Relaxed structures from a DFT study of an interstitial N2 molecule in amorphous In-Zn oxide (In:Zn = 1:3)

They can include metastable forms and reference structures, such as a clean host or a free molecule. Learned potentials proposed many of the starting structures, and made any amorphous part.

A periodic cell (In18N2O81Zn54), relaxed in r2SCAN:
155
Lattice="12.3486 0 0 0 12.3486 0 0 0 12.3486" pbc="T T T"
Zn 2.692 0.599 0.047
O 6.125 6.951 0.018
O 7.348 10.946 0.138
In 12.315 11.623 0.172
In 5.762 1.93 0.324
O 3.464 5.226 0.271
In 7.157 8.786 0.315
In 11.623 2.322 0.45
O 1.02 7.476 0.514
O 4.568 0.099 0.564
O 7.861 1.436 0.574
O 3.141 2.549 0.687
O 11.523 9.843 0.683
O 0.89 0.973 0.975
Zn 4.563 6.601 1.059
O 9.027 7.993 1.085
Zn 12.328 5.933 1.296
O 0.46 4.011 1.366
O 8.078 5.162 1.529
O 3.547 8.305 1.458
Zn 4.003 3.997 1.716
Zn 9.942 9.664 1.692
Zn 9.65 4.012 1.76
Zn 1.576 8.634 1.888
O 5.718 3.026 2.131
Zn 7.087 11.297 2.098
Zn 8.989 1.134 2.221
O 9.056 11.484 2.246
O 10.524 2.309 2.261
In 1.638 2.501 2.414
O 6.733 9.326 2.404
Zn 4.053 12.082 2.379
Zn 6.623 4.667 2.65
Zn 8.984 6.641 2.617
N 2.316 6.484 2.832
O 5.401 6.343 2.871
In 4.863 8.638 3.047
O 12.165 6.706 3.147
O 5.915 12.34 3.195
O 2.636 0.777 3.323
O 10.014 5.019 3.382
O 1.015 9.6 3.352
O 3.88 10.49 3.444
Zn 6.536 1.825 3.513
O 3.228 3.6 3.474
O 11.796 12.24 3.466
O 10.058 9.335 3.619
N 2.901 6.301 3.743
Zn 1.211 11.668 3.796
Zn 8.062 9.154 3.941
Zn 10.22 11.303 3.934
Zn 11.301 1.674 3.961
O 8.38 1.803 3.958
O 0.451 2.938 4.203
In 11.995 4.929 4.222
O 8.162 7.27 4.308
In 11.79 8.369 4.377
Zn 3.719 1.952 4.488
Zn 6.395 6.448 4.542
O 7.134 4.583 4.569
Zn 5.274 11.139 4.663
Zn 2.523 9.452 4.781
O 4.085 8.278 4.944
Zn 9.072 4.381 4.994
Zn 3.249 4.735 5.036
O 5.545 2.08 5.185
O 6.75 9.964 5.237
O 1.404 5.094 5.567
O 1.77 11.137 5.603
Zn 8.774 1.435 5.792
O 1.016 8.462 5.837
O 9.662 11.285 5.793
O 10.784 1.594 5.859
Zn 1.274 3.097 6.011
O 10.832 4.729 5.992
O 10.509 7.817 6.074
Zn 5.464 8.77 6.226
O 2.877 2.037 6.277
In 6.45 3.643 6.301
O 6.35 6.993 6.374
Zn 8.376 7.497 6.371
Zn 5.651 0.708 6.519
O 4.473 4.528 6.461
O 4.57 11.487 6.507
Zn 2.761 0.079 6.63
Zn 1.415 6.766 6.578
Zn 7.861 10.907 6.569
O 8.566 3.288 6.705
Zn 10.191 9.546 6.824
O 7.557 0.452 7.003
Zn 0.884 10.144 7.003
Zn 10.951 12.327 6.966
In 11.024 3.103 7.349
Zn 10.698 6.217 7.346
O 8.383 9.303 7.6
Zn 3.781 3.061 7.741
In 4.951 6.223 7.699
O 11.489 10.627 7.753
O 0.832 3.268 7.933
O 8.77 6.316 7.884
O 2.866 6.436 7.923
O 4.749 8.712 8.039
O 0.135 6.434 8.104
O 1.754 0.014 8.246
O 5.169 1.651 8.154
O 6.455 4.207 8.318
Zn 5.01 10.603 8.289
O 11.107 1.284 8.507
Zn 1.602 5.039 8.692
O 1.515 9.339 8.716
In 8.481 4.327 8.798
Zn 3.048 8.181 8.823
O 10.563 4.394 8.92
In 7.088 0.95 9.048
Zn 0.048 8.047 9.011
In 0.729 1.489 9.313
O 6.636 11.2 9.255
Zn 7.705 7.024 9.38
O 3.565 3.906 9.507
Zn 8.195 9.989 9.462
Zn 4.075 1.018 9.62
O 5.786 6.389 9.586
Zn 11.035 10.633 9.709
O 8.556 2.245 9.771
O 3.989 11.347 9.792
In 1.944 11.03 9.899
Zn 5.422 4.334 10.021
Zn 10.113 0.963 10.114
O 9.309 11.485 10.127
O 11.196 8.763 10.225
O 0.083 11.846 10.411
O 2.502 1.444 10.592
O 1.222 5.242 10.624
O 8.494 5.605 10.627
O 5.79 1.076 10.741
O 8.092 8.45 10.678
In 11.416 4.692 10.783
Zn 5.117 7.703 10.761
O 3.155 7.964 10.775
O 0.182 2.822 10.919
In 5.632 11.367 11.248
In 2.338 3.532 11.328
Zn 8.349 2.883 11.639
O 6.41 3.702 11.577
Zn 9.424 7.178 11.562
Zn 2.235 6.536 11.675
O 5.26 9.408 11.725
Zn 11.891 8.28 11.933
O 11.111 6.349 12.044
O 10.574 0.595 12.06
Zn 7.249 5.404 12.126
O 2.093 10.898 12.094
O 10.062 3.65 12.16
Zn 3.342 9.414 12.19
Zn 8.865 12.043 12.159

A periodic cell (In18N2O81Zn54), relaxed in HSE06:
155
Lattice="12.3486 0 0 0 12.3486 0 0 0 12.3486" pbc="T T T"
O 6.133 6.954 0.013
Zn 2.676 0.615 0.059
O 7.346 10.94 0.131
In 12.316 11.624 0.139
In 5.806 1.912 0.322
O 3.479 5.229 0.276
In 7.159 8.787 0.305
In 11.619 2.311 0.455
O 1.012 7.475 0.517
O 4.565 0.128 0.562
O 7.878 1.423 0.567
O 3.061 2.569 0.703
O 11.527 9.859 0.676
O 0.864 0.951 0.992
Zn 4.573 6.607 1.064
O 9.016 7.994 1.082
Zn 12.318 5.937 1.303
O 0.419 4.006 1.394
O 8.076 5.147 1.535
O 3.544 8.314 1.451
Zn 3.994 3.973 1.708
Zn 9.954 9.655 1.694
Zn 9.659 4.001 1.768
Zn 1.574 8.657 1.87
O 5.714 3.013 2.114
Zn 7.088 11.288 2.092
Zn 8.999 1.115 2.221
O 10.524 2.292 2.26
O 9.054 11.468 2.251
In 1.619 2.509 2.418
O 6.723 9.319 2.391
Zn 4.06 12.106 2.385
Zn 8.966 6.627 2.622
Zn 6.614 4.659 2.652
N 2.318 6.479 2.823
O 5.405 6.346 2.868
In 4.856 8.654 3.026
O 12.161 6.693 3.167
O 5.92 12.34 3.192
O 2.63 0.789 3.318
O 10.02 5.011 3.389
O 1.01 9.594 3.352
O 3.884 10.496 3.426
Zn 6.532 1.823 3.525
O 3.218 3.607 3.473
O 11.793 12.244 3.549
O 10.07 9.327 3.62
N 2.898 6.3 3.727
Zn 1.214 11.673 3.81
Zn 8.058 9.149 3.927
Zn 10.215 11.291 3.94
Zn 11.297 1.684 3.977
O 8.376 1.787 3.953
O 0.447 2.947 4.205
In 11.994 4.922 4.229
O 8.163 7.275 4.316
In 11.794 8.359 4.372
Zn 3.71 1.967 4.485
Zn 6.4 6.453 4.539
O 7.13 4.589 4.567
Zn 5.273 11.132 4.655
Zn 2.522 9.451 4.766
O 4.098 8.288 4.914
Zn 9.076 4.384 4.997
Zn 3.256 4.724 5.046
O 5.542 2.105 5.192
O 6.753 9.967 5.231
O 1.413 5.094 5.56
O 1.786 11.132 5.614
Zn 8.766 1.452 5.797
O 1.015 8.45 5.823
O 9.652 11.3 5.8
O 10.771 1.622 5.881
Zn 1.274 3.103 6.014
O 10.848 4.724 6
O 10.517 7.837 6.072
Zn 5.461 8.769 6.211
O 2.878 2.047 6.272
In 6.455 3.668 6.298
O 6.337 6.99 6.377
Zn 8.364 7.512 6.39
Zn 5.647 0.736 6.527
O 4.486 4.543 6.475
O 4.588 11.502 6.499
Zn 2.767 0.081 6.635
Zn 1.41 6.758 6.579
Zn 7.853 10.923 6.561
O 8.556 3.31 6.691
Zn 10.179 9.566 6.815
O 7.546 0.468 7.012
Zn 0.887 10.115 6.986
Zn 10.954 12.337 6.958
Zn 10.699 6.231 7.322
In 11.035 3.11 7.366
O 8.379 9.315 7.594
Zn 3.796 3.064 7.742
In 4.933 6.246 7.693
O 11.505 10.63 7.731
O 0.825 3.272 7.936
O 8.775 6.308 7.883
O 2.863 6.447 7.924
O 4.747 8.726 8.024
O 0.129 6.439 8.104
O 5.149 1.641 8.174
O 1.813 0.062 8.281
O 6.476 4.165 8.324
Zn 5.012 10.615 8.291
O 11.132 1.286 8.508
Zn 1.59 5.05 8.703
O 1.53 9.354 8.716
In 8.486 4.324 8.791
Zn 3.058 8.191 8.828
O 10.555 4.367 8.945
In 7.063 0.961 9.047
Zn 0.071 8.055 9.008
In 0.734 1.502 9.322
O 6.636 11.215 9.262
Zn 7.703 7.005 9.385
O 3.562 3.9 9.517
Zn 8.188 9.99 9.464
Zn 4.06 0.996 9.637
O 5.779 6.38 9.562
Zn 11.054 10.626 9.69
O 8.549 2.223 9.761
O 3.991 11.331 9.81
In 1.949 11.042 9.892
Zn 5.429 4.322 10.009
Zn 10.112 0.949 10.095
O 9.329 11.464 10.127
O 11.221 8.765 10.22
O 0.094 11.848 10.395
O 2.496 1.458 10.608
O 1.217 5.232 10.636
O 8.479 5.59 10.627
O 5.794 1.064 10.748
O 8.086 8.441 10.673
In 11.415 4.678 10.797
Zn 5.125 7.687 10.764
O 3.167 7.943 10.773
O 0.18 2.821 10.931
In 2.336 3.533 11.322
In 5.633 11.366 11.251
Zn 8.364 2.871 11.623
O 6.415 3.686 11.577
Zn 9.409 7.155 11.569
Zn 2.237 6.527 11.691
O 5.273 9.411 11.715
Zn 11.883 8.282 11.937
O 10.582 0.591 12.048
O 11.107 6.343 12.034
Zn 7.239 5.389 12.134
O 2.09 10.89 12.075
Zn 8.868 12.033 12.135
O 10.068 3.641 12.164
Zn 3.353 9.409 12.164
